Relaxed crystal structures

Nb6AlTe (Pm-3), relaxed in r2SCAN:
{"group": "Pm-3", "cell": {"a": 5.229}, "sites": [["Nb", "6f", 0.246, 0, 0.5], ["Al", "1a", 0, 0, 0], ["Te", "1b", 0.5, 0.5, 0.5]]}

Nb6ZnTe (Pm-3), relaxed in r2SCAN:
{"group": "Pm-3", "cell": {"a": 5.216}, "sites": [["Nb", "6f", 0.2493, 0, 0.5], ["Zn", "1a", 0, 0, 0], ["Te", "1b", 0.5, 0.5, 0.5]]}

Nb6GaTe (Pm-3), relaxed in r2SCAN:
{"group": "Pm-3", "cell": {"a": 5.221}, "sites": [["Nb", "6f", 0.2497, 0, 0.5], ["Ga", "1a", 0, 0, 0], ["Te", "1b", 0.5, 0.5, 0.5]]}

Nb6InTe (Pm-3), relaxed in r2SCAN:
{"group": "Pm-3", "cell": {"a": 5.29}, "sites": [["Nb", "6f", 0.2535, 0, 0.5], ["In", "1a", 0, 0, 0], ["Te", "1b", 0.5, 0.5, 0.5]]}

Nb6SiTe (Pm-3), relaxed in r2SCAN:
{"group": "Pm-3", "cell": {"a": 5.186}, "sites": [["Nb", "6f", 0.2458, 0, 0.5], ["Si", "1a", 0, 0, 0], ["Te", "1b", 0.5, 0.5, 0.5]]}

NbTe2 (P-3m1), relaxed in r2SCAN:
{"group": "P-3m1", "cell": {"a": 3.717, "c": 7.181}, "sites": [["Nb", "1a", 0, 0, 0], ["Te", "2d", "1/3", "2/3", 0.2523]]}

Nb6AlTe (F4132), relaxed in r2SCAN:
{"group": "F4_132", "cell": {"a": 10.462}, "sites": [["Nb", "48g", 0.125, 0.0049, 0.2451], ["Al", "8a", 0, 0, 0], ["Te", "8b", 0.5, 0.5, 0.5]]}

Nb6AlTe (P4/nmm), relaxed in r2SCAN:
{"group": "P4/nmm", "origin": 2, "cell": {"a": 3.433, "c": 26.163}, "sites": [["Nb", "2c", 0.25, 0.25, 0.0308], ["Nb", "2c", 0.25, 0.25, 0.9104], ["Al", "2c", 0.25, 0.25, 0.1438], ["Nb", "2c", 0.25, 0.25, 0.8016], ["Nb", "2c", 0.25, 0.25, 0.2578], ["Nb", "2c", 0.25, 0.25, 0.6822], ["Nb", "2c", 0.25, 0.25, 0.378], ["Te", "2c", 0.25, 0.25, 0.5651]]}
